Crystal record: Sc3NTe3 (P-62m)

The formula and the starting structure were drawn at random, so another structure may well be more stable.

PBEsol: plane-wave DFT (VASP), gave the structure
PET-OMat-S: machine-learned potential, relaxed for itself
r2SCAN: meta-GGA DFT (VASP), at the PBEsol geometry

Computing times, on virtual CPUs of a shared server
Method | k-points | One run
PBEsol (VASP) | 6×6×10 | 3.9 min on 1 CPU
r2SCAN (VASP) | 6×6×10 | 5.4 min on 2 CPUs
PET-OMat-S | n/a | under 1 s on 1 CPU
One run is the wall time to compute the 7-atom cell from scratch, at fixed geometry with those k-points, plus any analysis of its bands, orbitals and charges, which differs between methods.

The density of states is a broadened average over interpolated bands, and can be 20% or more from the value at the Fermi level itself.

The crystal is hexagonal (P-62m). Its primitive cell in POSCAR format:
Sc3NTe3
1.0
7.0797 0 0
-3.5399 6.1312 0
0 0 3.808
N Sc Te
1 3 3
Direct
0 0 0.5
0.7261 0.7261 0.5
0.2739 0 0.5
0 0.2739 0.5
0.3772 0.3772 0
0.6228 0 0
0 0.6228 0

Formation energy (eV/atom): PBEsol gives −1.230, PET-OMat-S gives −1.219
Volume per atom (Å³): PBEsol gives 23.61, PET-OMat-S gives 24.60
Bulk modulus (GPa): PET-OMat-S gives 46
Density of states at E_F (states/eV per atom): PBEsol gives 0.12, r2SCAN gives 0.05
Highest phonon at Γ (cm⁻¹): PET-OMat-S gives 624

It has no band gap in PBEsol, and the states at the Fermi level are mainly Sc d and Te p.

At 0 K, local-orbital PBE in the program SIESTA finds no imaginary vibration at the zone centre.